Relaxed structures: Pd3In on amorphous SiO2

The learned potential PET-MAD made the oxide and the electrode by melting and quenching. DFT then relaxed the atoms toward forces of 0.1 eV/Å.

A periodic stack of oxide and electrode (In17O68Pd52Si34), relaxed in r2SCAN:
171
Lattice="10.5 0 0 0 10.5 0 0 0 25.8014" pbc="T T T"
Si 5.965 1.527 0.031
Si 2.809 7.766 0.138
O 7.09 8.15 0.211
O 2.329 6.217 0.278
O 9.573 9.293 0.337
O 4.551 2.218 0.351
Si 5.622 8.895 0.366
O 8.866 3.627 0.584
Si 3.358 3.012 1.092
Si 8.479 8.369 1.063
O 7.042 1.806 1.197
O 2.409 8.744 1.373
O 9.279 7.03 1.586
Si 8.378 2.537 1.751
O 2.372 2.036 1.912
O 5.289 9.064 1.932
O 9.486 1.395 2.133
O 4.005 4.08 2.139
O 7.957 9.103 2.397
Si 2.16 9.316 2.895
O 0.584 9.818 2.899
Si 6.456 9.222 3.003
Si 9.578 6.653 3.129
O 7.971 3.215 3.183
Si 10.161 0.589 3.403
O 2.941 0.139 3.482
Si 2.322 1.666 3.489
O 0.271 5.574 3.591
O 6.443 0.163 3.705
Si 4.119 4.067 3.764
O 8.202 6.162 3.838
O 2.754 8.087 3.799
O 0.792 1.596 4.041
O 6.211 8.01 4.011
O 5.601 3.66 4.237
O 10.221 7.767 4.197
O 3.131 2.849 4.275
O 3.796 5.575 4.3
O 9.004 0.202 4.508
Si 7.119 3.243 4.579
Si 3.316 7.022 4.892
Si 7.432 0.309 4.997
Si 0.431 6.496 4.997
O 7.188 1.849 5.437
Si 8.172 5.874 5.45
O 7.714 4.343 5.613
Si 6.133 8.085 5.62
O 1.888 6.644 5.668
O 4.521 7.682 5.821
O 9.729 6.018 6.029
O 6.854 9.567 5.962
O 7.127 6.902 6.168
In 1.601 1.151 8.041
Pd 0.872 3.699 8.199
Pd 0.182 9.303 8.237
Pd 9.355 1.626 8.352
Pd 10.273 6.423 8.415
In 2.541 5.666 8.777
In 5.843 2.705 8.865
Pd 6.909 0.196 9.138
Pd 6.601 5.428 9.051
Pd 2.789 8.266 9.135
In 8.264 8.288 9.059
Pd 4.158 0.416 9.165
Pd 5.566 8.284 9.208
In 9.006 4.146 9.29
Pd 3.181 2.977 9.547
Pd 1.616 10.365 10.289
Pd 9.401 10.373 10.445
Pd 4.438 6.136 10.546
Pd 0.319 7.934 10.568
Pd 7.888 2.203 10.7
Pd 0.384 2.352 10.66
Pd 0.716 5.159 10.746
Pd 8.587 6.317 10.872
In 4.088 9.337 11.308
Pd 5.165 2.292 11.469
In 6.485 4.594 11.618
Pd 6.315 7.696 11.832
In 2.991 4.244 11.903
Pd 6.662 10.456 11.905
Pd 2.791 1.289 12.11
Pd 2.46 7.16 12.087
Pd 9.204 3.961 12.358
In 8.814 8.772 12.475
Pd 9.566 1.128 12.826
Pd 0.997 9.547 12.76
Pd 10.436 6.583 12.937
Pd 1.014 3.032 13.314
Pd 7.175 2.378 13.404
Pd 4.758 5.949 13.462
Pd 7.705 5.945 13.572
Pd 3.73 8.886 13.905
In 4.975 0.783 13.972
Pd 3.797 3.125 14.173
Pd 2.201 5.475 14.244
In 6.225 7.98 14.613
Pd 7.602 10.342 14.567
Pd 2.165 0.829 14.69
In 6.125 4.198 14.967
In 9.999 4.982 14.985
Pd 9.093 7.805 14.988
Pd 1.356 7.929 14.953
In 10.262 10.274 15.104
Pd 9.27 2.39 15.356
Pd 1.592 3.346 15.93
Pd 6.435 1.799 16.125
Pd 3.951 7.192 16.089
Pd 5.24 9.85 16.283
Pd 3.966 4.567 16.522
Pd 3.749 1.704 16.627
In 2.633 9.522 16.781
Pd 1.43 5.946 16.859
Pd 7.755 3.958 17.047
Pd 7.49 8.447 17.018
Pd 8.57 0.413 17.136
Pd 0.843 1.081 17.166
Pd 9.184 6.253 17.241
In 6.194 6.157 17.338
Pd 0.031 8.719 17.283
In 10.337 3.758 17.818
O 3.876 9.955 19.581
O 3.874 2.338 19.771
O 5.187 4.835 19.818
O 8.401 0.657 19.852
O 5.556 7.555 19.952
O 10.497 9.324 20.023
O 6.358 2.534 20.318
Si 5.075 9.094 20.323
Si 3.493 0.875 20.368
O 6.164 10.311 20.391
O 1.884 0.798 20.514
Si 4.953 3.348 20.484
Si 7.066 1.142 20.68
Si 9.147 9.988 20.713
Si 5.472 6.129 20.799
Si 0.929 10.162 21.126
O 8.081 8.959 21.394
O 6.782 5.667 21.713
O 10.087 0.285 21.83
O 4.25 0.868 21.838
O 4.198 6.195 21.81
O 4.513 8.823 21.825
O 4.433 3.645 22.02
O 7.637 1.387 22.195
O 1.728 9.261 22.193
Si 4.664 10.104 22.797
Si 4.14 4.996 22.913
Si 7.488 8.875 22.929
O 6.252 9.947 23.218
Si 6.846 5.883 23.37
O 6.821 7.495 23.373
Si 7.972 1.881 23.697
O 8.962 3.163 23.722
O 2.716 5.056 23.683
O 8.877 9.01 23.735
Si 1.987 9.522 23.774
O 5.436 5.238 23.907
O 3.492 10.154 23.932
O 8.087 5.407 24.335
O 6.548 2.149 24.445
O 0.728 10.361 24.372
O 2.003 8.148 24.587
O 8.767 0.852 24.665
Si 9.67 10.03 24.703
Si 9.185 4.284 24.885
O 0.228 4.875 24.876
Si 1.863 4.994 25.087
O 4.411 7.974 25.607
O 5.731 10.429 25.666
O 2.394 3.659 25.793

A periodic stack of oxide and electrode (In17O68Pd52Si34), relaxed in r2SCAN:
171
Lattice="10.5 0 0 0 10.5 0 0 0 26.7865" pbc="T T T"
O 3.601 10.478 0.125
O 2.648 3.58 0.641
O 5.26 8.547 0.905
Si 6.655 7.757 1.04
O 10.036 7.563 1.106
Si 0.51 6.285 1.294
O 7.809 8.832 1.369
Si 4.216 9.685 1.365
O 10.162 4.917 1.536
O 1.651 1.339 1.923
Si 9.271 8.666 2.035
O 2.965 8.88 2.01
O 10.013 10.102 1.98
Si 2.407 2.796 2.06
O 6.509 6.63 2.231
O 4.952 0.304 2.284
O 9.859 2.318 2.434
Si 0.216 0.921 2.612
O 1.435 6.745 2.559
Si 10.349 3.844 2.742
O 3.785 2.551 2.858
O 3.96 6.569 2.941
O 1.454 3.72 2.999
Si 2.715 7.619 2.993
Si 5.446 6.971 3.405
Si 4.534 1.269 3.505
O 9.032 8.095 3.546
O 5.556 8.609 3.7
O 9.633 4.591 3.952
O 0.481 0.472 4.161
O 5.788 1.9 4.342
O 3.619 0.394 4.507
O 2.605 8.3 4.461
O 8.51 1.926 4.654
O 7.234 4.189 4.969
O 5.718 6.656 5.004
Si 7.041 2.554 5.066
Si 8.815 8.013 5.157
Si 8.749 4.806 5.267
Si 5.821 8.301 5.31
Si 3.184 9.56 5.33
O 8.826 6.414 5.606
O 7.37 8.633 5.669
Si 0.367 10.348 5.659
O 9.97 8.986 5.761
O 4.57 9.019 6.081
Si 9.029 2.167 6.225
O 1.879 10.031 6.195
O 9.438 3.762 6.365
O 10.148 1.052 6.547
O 7.388 2.141 6.675
Pd 6.096 3.07 8.35
Pd 8.367 6.037 8.424
In 3.328 2.602 8.608
In 5.504 5.825 8.631
Pd 8.106 8.845 8.837
Pd 0.483 2.123 8.952
Pd 5.295 8.443 9.224
Pd 0.263 9.813 9.196
Pd 2.891 5.298 9.259
In 0.22 4.876 9.488
Pd 2.58 8.093 9.607
Pd 5.136 0.838 9.764
In 8.719 0.762 9.935
Pd 2.484 0.488 10.037
Pd 10.084 7.464 10.139
In 7.67 4.203 10.202
Pd 4.832 3.735 10.564
Pd 7.22 6.991 10.632
Pd 1.96 3.253 10.906
Pd 6.883 9.726 11.066
Pd 4.43 6.607 11.17
Pd 9.713 2.841 11.259
Pd 6.812 2.092 11.571
Pd 1.657 6.217 11.577
Pd 4.099 9.355 11.569
In 1.259 9.102 11.669
Pd 9.338 5.546 11.947
Pd 3.844 1.631 12.194
Pd 6.498 5.091 12.431
In 8.844 8.318 12.445
Pd 1.021 1.171 12.461
Pd 8.746 0.614 12.819
In 3.566 4.551 12.774
Pd 6.098 7.867 12.946
Pd 0.8 4.072 13.269
In 5.853 0.172 13.364
Pd 8.431 3.495 13.543
In 3.209 7.48 13.601
Pd 5.547 3.024 13.857
Pd 0.377 6.915 13.891
Pd 2.832 10.114 13.948
Pd 0.097 9.625 14.25
Pd 8.078 6.395 14.322
In 2.515 2.318 14.578
Pd 5.18 5.917 14.643
Pd 10.274 1.909 14.805
Pd 7.778 9.211 14.804
Pd 7.506 1.512 15.235
Pd 4.993 8.775 15.243
Pd 2.255 5.449 15.306
In 9.984 4.8 15.546
Pd 4.679 1.021 15.651
Pd 7.077 4.248 15.775
Pd 1.885 8.23 15.89
Pd 4.317 3.804 16.119
Pd 9.646 7.752 16.266
Pd 1.598 0.433 16.373
In 9.394 0 16.674
In 6.833 7.264 16.662
Pd 1.272 3.183 16.828
Pd 4.027 6.931 16.952
Pd 6.587 10.117 17.13
Pd 9 2.711 17.233
In 3.696 9.624 17.496
In 6.251 2.372 17.581
Pd 8.559 5.505 17.666
Pd 3.497 1.897 17.893
In 2.909 4.836 18.11
Pd 5.753 5.059 18.077
O 0.106 2.808 19.52
O 2.443 1.774 20.369
O 6.034 5.307 20.513
O 4.941 0.558 20.557
Si 0.839 1.759 20.593
O 0.307 0.23 20.654
O 0.044 7.965 20.715
Si 10.132 3.789 20.785
O 8.517 3.89 20.776
Si 3.9 1.764 21.052
O 4.581 3.209 21.114
O 0.204 5.297 21.056
Si 7.498 5.056 21.264
O 8.364 6.417 21.326
Si 9.971 6.672 21.531
Si 0.194 9.379 21.544
O 0.363 2.746 21.837
Si 5.244 4.518 21.765
Si 4.877 10.405 22.072
O 4.159 8.959 22.197
O 9.322 9.403 22.446
O 1.522 9.256 22.471
O 3.803 1.088 22.555
O 6.688 4.419 22.572
O 4.121 5.212 22.665
O 6.256 10.491 22.906
O 10.12 7.062 23.133
Si 2.871 8.746 23.195
O 2.775 7.193 23.633
Si 9.187 8.31 23.671
O 7.744 7.618 23.933
O 10.413 1.265 23.998
Si 3.827 6.027 24.041
Si 6.362 0.125 24.535
O 5.233 6.711 24.49
O 3.176 9.604 24.517
O 7.84 0.688 24.931
O 9.618 9.251 24.945
Si 9.448 0.391 25.038
O 5.071 0.983 25.035
Si 6.496 7.593 24.974
O 3.187 5.012 25.144
O 2.366 1.478 25.214
Si 0.81 1.913 25.25
O 6.116 9.153 25.155
Si 3.565 0.412 25.379
O 0.916 3.53 25.476
Si 2.043 4.495 26.201
O 10.28 1.093 26.303
O 6.955 7.02 26.418
O 1.41 5.889 26.78

A periodic stack of oxide and electrode (In17O68Pd52Si34), relaxed in r2SCAN:
171
Lattice="10.5 0 0 0 10.5 0 0 0 27.0875" pbc="T T T"
Si 2.918 5.418 0.27
Si 1.458 9.626 0.343
O 0.638 2.201 0.45
Si 0.233 6.705 0.741
O 0.866 8.177 0.665
O 1.412 5.595 0.863
O 3.791 4.543 1.34
Si 3.862 2.908 1.441
O 6.29 8.385 1.391
O 1.468 0.04 1.673
Si 1.161 1.621 1.891
O 9.648 6.736 1.924
O 5.17 2.271 2.127
O 2.534 2.403 2.236
O 6.941 0.268 2.521
Si 6.729 9.151 2.752
O 0.023 1.76 3.036
Si 6.156 1.546 3.179
O 8.153 8.5 3.284
Si 9.289 7.313 3.386
O 5.396 8.995 3.701
O 7.084 2.726 3.803
O 0.25 7.585 4.116
O 8.63 6.094 4.213
O 2.978 0.082 4.375
O 10.252 3.923 4.44
O 5.387 0.897 4.458
Si 10.29 2.3 4.553
O 4.428 4.096 4.636
Si 4.521 10.015 4.634
O 2.345 5.816 4.951
Si 9.388 5.07 5.2
O 8.892 1.883 5.334
Si 1.134 6.859 5.317
O 1.076 1.796 5.382
Si 7.554 2.872 5.361
Si 3.826 5.388 5.54
Si 2.4 0.935 5.673
O 8.162 4.284 5.921
O 4.77 6.608 5.869
Si 4.581 3.154 5.989
O 10.471 5.937 6.079
O 4.325 9.326 6.088
O 3.614 1.891 6.165
O 1.838 8.016 6.171
O 6.168 2.733 6.257
O 3.875 4.352 6.907
O 2.118 10.417 6.901
Si 2.934 8.961 6.993
In 5.58 7.01 7.795
Pd 6.275 4.6 8.67
Pd 0.83 8.024 8.733
Pd 8.2 6.907 8.771
Pd 6.041 9.485 8.842
Pd 5.559 1.855 8.921
In 0.277 5.341 9.03
Pd 3.54 8.204 9.039
Pd 8.97 9.605 9.205
Pd 8.719 3.798 9.291
Pd 1.058 0.205 9.489
In 3.791 3.838 9.764
Pd 1.244 2.947 9.924
In 3.672 0.382 10.043
Pd 9.376 1.537 10.441
Pd 2.337 6.095 10.488
Pd 5.167 6.055 10.653
In 6.949 0.509 10.832
Pd 10.093 7.199 10.861
Pd 7.518 8.35 11.026
Pd 6.381 3.242 11.099
In 7.843 5.619 11.091
Pd 2.049 8.741 11.279
Pd 4.926 8.768 11.276
In 10.102 9.812 11.689
Pd 9.785 3.866 11.852
Pd 1.955 1.098 12.101
Pd 2.022 3.962 12.325
Pd 4.879 1.332 12.588
Pd 3.702 6.826 12.922
In 4.618 4.183 12.978
In 1.058 6.615 13.006
Pd 7.842 1.685 13.062
Pd 6.359 6.903 13.076
Pd 8.908 7.635 13.199
In 3.545 9.513 13.346
Pd 7.426 4.304 13.38
Pd 6.605 9.658 13.409
In 0.042 2.109 13.831
Pd 9.4 10.16 14.196
Pd 10.391 4.747 14.494
Pd 2.7 2.404 14.55
Pd 2.624 5.145 14.826
Pd 1.523 10.387 14.817
Pd 5.606 2.787 15.05
Pd 5.387 5.49 15.232
Pd 4.465 0.332 15.329
In 8.118 5.956 15.273
Pd 10.496 7.799 15.278
Pd 2.627 7.858 15.291
Pd 5.302 8.174 15.378
In 7.174 0.66 15.625
Pd 8.524 3.019 15.561
Pd 7.955 8.546 15.758
Pd 10.158 0.934 16.58
In 0.822 3.369 16.852
Pd 3.625 3.763 16.878
Pd 1.149 6.051 17.009
Pd 2.457 1.165 17.06
Pd 3.899 6.498 17.254
Pd 1.118 9.134 17.302
In 6.314 4.074 17.493
Pd 6.687 6.798 17.456
In 3.826 9.241 17.503
Pd 5.133 1.569 17.583
Pd 9.023 4.835 17.557
Pd 6.47 9.624 17.72
In 9.435 7.519 17.83
Pd 7.884 1.882 17.897
O 8.008 1.457 20.137
O 10.376 2.698 20.325
O 0.028 0.003 20.585
Si 9.59 1.33 20.718
O 0.49 7.821 20.811
O 1.057 5.089 20.982
Si 0.272 3.746 21.494
O 6.45 0.001 21.621
Si 0.275 9.239 21.614
Si 7.389 1.325 21.706
Si 1.073 6.562 21.691
O 8.956 1.333 22.236
O 2.562 6.986 22.19
O 9.457 4.283 22.317
O 4.334 8.943 22.476
O 9.398 9.129 22.456
O 1.63 9.389 22.545
O 1.114 2.842 22.562
O 6.581 2.348 22.69
Si 5.686 9.739 22.859
O 0.101 6.499 22.998
Si 2.88 8.387 22.967
O 6.873 8.757 23.414
Si 9.825 5.211 23.611
Si 8.438 9.144 23.744
O 5.234 0.436 23.874
Si 5.829 1.946 24.099
Si 0.943 2.908 24.179
O 8.376 0.101 24.426
O 4.754 3.07 24.506
O 0.427 4.414 24.502
O 8.524 5.635 24.468
O 2.953 8.111 24.568
O 2.324 2.427 24.826
O 9.062 8.154 24.831
O 10.371 1.947 24.889
O 6.764 1.829 25.415
Si 3.545 3.13 25.585
Si 8.666 6.802 25.6
Si 7.753 0.626 25.828
O 3.06 4.629 25.941
O 5.178 8.42 25.954
Si 3.6 8.195 26.06
O 0.546 10.362 26.316
Si 10.387 1.339 26.382
O 9.914 6.353 26.493
O 7.348 7.109 26.466
O 7.166 9.846 26.58
O 8.845 1.241 26.828
O 2.948 9.448 26.841
Si 6.491 8.425 26.882
O 3.874 2.371 26.979
O 3.439 6.894 27.003

A periodic stack of oxide and electrode (In17O68Pd52Si34), relaxed in r2SCAN:
171
Lattice="10.5 0 0 0 10.5 0 0 0 26.3507" pbc="T T T"
O 3.448 9.015 0.03
Si 7.449 4.293 0.202
O 6.15 5.246 0.268
O 0.087 2.993 0.654
Si 4.651 5.693 0.682
O 8.785 4.992 0.778
O 2.638 2.45 1.041
O 7.248 2.974 1.116
O 8.807 9.68 1.077
O 0.806 5.447 1.279
Si 10.121 4.349 1.418
O 4.601 7.109 1.477
Si 3.496 8.295 1.496
O 4.025 4.593 1.675
O 2.046 7.695 1.851
O 5.006 2.182 2.063
Si 3.666 3.084 2.105
O 9.905 7.504 2.114
Si 0.833 6.743 2.257
Si 9.324 8.976 2.438
Si 6.51 2.573 2.494
O 3.857 9.403 2.588
O 9.905 4.114 3.019
O 7.379 1.415 3.241
O 0.05 9.701 3.205
O 8.02 9.024 3.398
O 3.006 3.135 3.575
O 6.397 3.792 3.586
O 0.955 1.513 3.807
O 0.945 6.138 3.77
O 7.288 6.519 3.752
Si 4.335 9.621 4.107
O 4.778 0.68 4.243
Si 0.065 4.874 4.312
Si 7.081 8.07 4.275
O 5.586 8.613 4.375
Si 0.249 0.209 4.456
Si 1.907 2.555 4.609
Si 7.905 1.294 4.783
O 9.271 0.556 4.974
O 0.997 3.822 5.121
Si 6.607 3.66 5.197
O 9.377 5.47 5.249
Si 7.898 6.105 5.237
O 3.17 9.442 5.198
O 7.992 2.806 5.399
O 6.814 0.548 5.737
Si 5.283 1.158 5.713
O 2.551 1.717 5.822
O 5.399 2.78 5.826
O 7.753 7.664 5.764
O 0.98 10.224 5.813
O 6.835 5.079 5.914
Si 2.616 0.079 6.34
O 4.37 0.43 6.796
Pd 10.432 10.473 8.041
Pd 8.449 2.208 8.156
In 1.405 7.529 8.258
In 7.825 10.103 8.315
Pd 9.164 7.774 8.388
Pd 5.227 0.083 8.748
Pd 2.45 10.182 8.686
In 0.621 2.587 8.752
Pd 6.319 8.02 9.134
Pd 2.553 5.042 9.153
Pd 7.707 5.611 9.492
Pd 10.383 5.569 9.536
In 5.075 5.723 9.819
Pd 3.143 2.195 9.87
In 6.345 2.175 9.935
Pd 3.508 7.928 9.858
Pd 9.388 0.733 10.393
Pd 8.91 3.382 10.538
Pd 0.472 8.724 10.491
In 8.411 7.839 10.919
Pd 6.839 10.089 10.976
Pd 1.074 3.66 11.149
Pd 4.095 10.31 11.102
In 1.488 0.612 11.401
In 1.755 6.284 11.404
Pd 6.508 4.228 11.574
Pd 3.676 4.385 11.666
Pd 5.445 7.824 11.851
Pd 8.926 5.522 12.111
Pd 4.923 2.078 12.344
Pd 7.557 1.739 12.451
Pd 2.644 8.592 12.493
Pd 9.308 9.961 12.707
Pd 10.118 2.147 12.788
Pd 0.152 7.531 13.096
Pd 2.311 2.597 13.328
Pd 7.767 7.983 13.45
Pd 6.392 5.705 13.722
Pd 6.272 10.155 13.712
In 3.69 0.264 13.85
Pd 0.432 4.705 13.763
Pd 2.764 6.176 13.928
Pd 1.023 0.094 14.045
Pd 8.313 3.632 14.227
In 4.411 4.071 14.336
In 4.97 7.841 14.499
In 8.948 6.183 14.877
Pd 8.665 0.871 15.015
Pd 5.961 2.007 14.975
Pd 2.396 8.588 15.234
In 0.436 2.391 15.413
Pd 10.006 8.748 15.357
Pd 3.135 1.854 15.95
Pd 2.122 4.399 16.035
Pd 7.226 8.818 16
Pd 4.704 10.078 16.222
Pd 6.679 6.029 16.481
Pd 3.902 6.376 16.527
Pd 1.208 0.034 16.808
In 7.467 3.407 16.791
Pd 9.942 4.626 16.773
Pd 4.846 3.819 16.918
In 1.186 6.838 16.934
Pd 6.962 0.781 17.195
Pd 9.046 7.167 17.456
Pd 9.587 1.986 17.637
In 9.199 9.884 17.61
In 5.559 8.043 17.911
Pd 2.953 8.701 17.883
O 4.918 4.309 19.367
O 2.599 2.608 20.327
O 7.472 3.557 20.353
O 10.313 3.612 20.412
Si 3.694 3.864 20.433
Si 6.062 4.362 20.618
O 2.404 4.906 20.629
O 9.058 1.395 20.939
Si 1.384 3.612 20.919
Si 8.883 3.016 21.029
O 10.445 9.507 20.966
O 6.42 5.878 21.099
O 8.567 7.398 21.198
O 4.879 3.731 21.609
Si 9.781 0.27 21.843
Si 9.599 8.427 21.896
Si 7.356 6.753 22.098
O 1.245 3.344 22.508
O 8.684 3.34 22.592
O 8.796 9.698 22.623
O 6.669 8.004 22.864
O 0.266 0.922 22.952
O 10.465 7.582 22.972
O 7.957 5.786 23.233
O 2.267 5.465 23.443
Si 1.225 4.288 23.807
Si 8.656 4.439 23.774
O 3.3 7.771 23.997
O 10.2 4.741 24.138
O 4.981 9.781 24.077
Si 6.331 8.819 24.227
O 1.114 9.415 24.414
Si 0.503 0.401 24.484
Si 0.341 7.995 24.51
Si 2.678 6.437 24.649
O 7.788 3.889 25.014
Si 4.189 8.674 24.991
O 7.388 9.649 25.082
O 1.838 3.707 25.17
O 9.592 0.387 25.259
O 1.254 6.921 25.277
O 5.574 7.803 25.27
O 1.481 1.258 25.403
O 9.5 8.204 25.376
O 3.668 5.807 25.741
Si 8.803 9.602 25.823
Si 1.497 2.601 26.289

A periodic stack of oxide and electrode (In17O68Pd52Si34), relaxed in r2SCAN:
171
Lattice="10.5 0 0 0 10.5 0 0 0 26.3131" pbc="T T T"
Si 1.318 6.138 0.169
O 1.924 1.884 0.466
Si 0.989 3.225 0.604
O 5.258 7.995 0.616
O 7.934 9.636 0.697
O 1.526 4.707 0.918
O 1.471 9.814 0.949
O 0.882 7.25 1.27
Si 6.232 5.182 1.476
O 7.487 6.276 1.652
O 10.391 2.966 1.781
O 4.739 5.76 1.751
Si 4.58 7.38 1.935
Si 1.607 8.535 1.943
O 3.125 8.029 2.165
Si 8.134 10.09 2.216
O 7.107 0.872 2.403
O 9.65 0.113 2.465
O 6.816 4.323 2.78
Si 7.933 5.537 3.068
O 9.455 5.026 3.179
O 5.432 7.725 3.234
Si 10.221 3.602 3.263
O 7.854 8.875 3.274
O 0.95 9.003 3.368
Si 0.202 10.42 3.694
Si 6.308 1.095 3.767
O 1.379 1.06 3.855
O 4.907 1.887 3.996
O 1.191 3.678 3.984
Si 6.762 7.945 4.099
O 9.34 2.632 4.208
O 5.893 10.095 4.231
O 7.574 6.528 4.29
Si 1.556 2.353 4.868
O 9.786 0.121 5.047
O 7.266 1.604 4.96
Si 9.538 1.682 5.534
Si 4.371 1.705 5.551
O 2.98 2.471 5.595
O 6.164 8.207 5.651
Si 5.647 9.737 5.806
O 4.243 0.099 6.005
O 0.497 2.175 6.082
Si 6.968 1.583 6.612
O 5.487 2.345 6.576
O 6.69 10.464 6.84
O 8.585 1.907 6.851
Pd 9.405 7.217 7.779
Pd 8.25 4.816 8.219
In 1.323 8.251 8.553
Pd 4.014 7.491 8.697
Pd 6.763 7.095 8.873
Pd 7.632 2.071 8.99
Pd 6.213 9.706 9.149
Pd 3.292 10.276 9.094
In 5.865 4.265 9.226
Pd 3.182 4.769 9.308
Pd 0.416 5.752 9.394
Pd 9.144 8.769 9.827
In 2.283 2.158 9.907
Pd 10.166 0.892 9.967
Pd 5.168 1.663 10.052
In 9.617 3.546 10.109
Pd 8.308 5.908 10.674
Pd 2.475 6.911 10.887
Pd 5.195 6.181 10.985
In 4.466 8.851 11.012
Pd 1.361 9.527 10.961
In 7.579 0.344 11.105
Pd 1.379 4.201 11.431
Pd 7.241 3.029 11.603
Pd 4.149 3.728 11.624
Pd 7.053 8.228 11.594
In 10.455 7.177 11.72
Pd 3.363 0.727 11.938
Pd 9.952 2.09 12.398
Pd 9.5 9.61 12.472
Pd 9.628 4.763 12.932
In 6.913 5.33 12.905
In 2.849 5.7 13.184
Pd 2.894 8.603 13.301
Pd 5.53 9.925 13.263
In 1.117 0.305 13.449
In 5.287 2.092 13.362
Pd 2.332 2.811 13.655
Pd 5.273 7.237 13.652
Pd 8.579 7.303 13.69
Pd 7.846 0.913 13.758
Pd 0.777 7.039 14.311
Pd 4.699 4.447 14.565
Pd 7.282 3.409 14.714
Pd 3.405 0.517 14.791
In 9.905 2.808 15.003
Pd 7.291 9.094 15.165
Pd 10.018 9.386 15.195
Pd 1.536 4.552 15.553
Pd 9.491 5.437 15.601
Pd 6.926 6.09 15.588
Pd 3.258 6.65 15.677
Pd 5.87 0.962 15.771
Pd 4.703 8.877 15.77
Pd 1.055 1.122 16.158
In 1.971 9.048 16.158
Pd 8.563 0.824 16.411
In 3.326 2.694 16.428
Pd 5.685 4.066 17.036
In 8.725 7.739 16.972
Pd 0.771 6.847 17.096
Pd 8.323 3.575 17.154
In 5.379 6.819 17.546
Pd 3.867 0.207 17.591
Pd 6.554 9.391 17.715
Pd 3.317 5.076 17.895
In 6.664 1.678 18.191
Pd 3.077 7.864 18.337
Pd 4.325 2.614 18.894
O 9.254 4.226 19.113
O 1.22 5.423 19.188
O 1.183 2.791 19.418
Si 0.341 4.154 19.659
Si 2.121 6.616 20.16
O 2.52 0.558 20.47
Si 8.751 4.704 20.648
O 2.816 8.277 20.595
Si 1.569 1.874 20.721
O 8.694 6.322 20.693
O 9.619 8.79 20.721
O 3.134 5.503 20.894
O 0.099 1.153 20.996
O 0.833 6.863 21.142
O 7.421 4.014 21.221
O 10.237 4.243 21.221
Si 9.815 7.299 21.393
Si 2.481 9.662 21.372
Si 10.11 10.161 21.494
O 2.34 2.983 21.715
O 4.865 3.696 21.966
Si 3.329 4.308 21.988
O 1.012 9.619 22.124
O 8.732 10.45 22.275
Si 6.418 3.422 22.381
O 6.831 1.844 22.598
O 3.464 9.956 22.627
O 9.556 7.118 22.985
Si 8.101 1.055 23.248
O 3.069 5.112 23.412
O 9.307 2.103 23.582
O 6.709 4.153 23.777
O 2.506 7.856 23.796
Si 2.985 9.412 24.079
Si 3.261 6.478 24.285
O 4.837 6.85 24.458
O 7.803 0.275 24.64
Si 9.452 6.888 24.582
O 1.925 10.422 24.797
O 6.775 8.467 24.889
O 8.291 5.805 24.96
O 4.284 9.381 25.03
Si 9.629 2.342 25.148
Si 7.451 4.435 25.179
O 9.276 8.405 25.163
O 0.275 6.243 25.256
Si 5.285 8.149 25.334
O 0.334 3.373 25.429
Si 7.995 9.361 25.434
O 8.306 3.134 25.687
O 10.203 0.939 25.832
O 2.777 6.338 25.825
Si 1.267 0.492 26.173
O 6.295 4.578 26.308
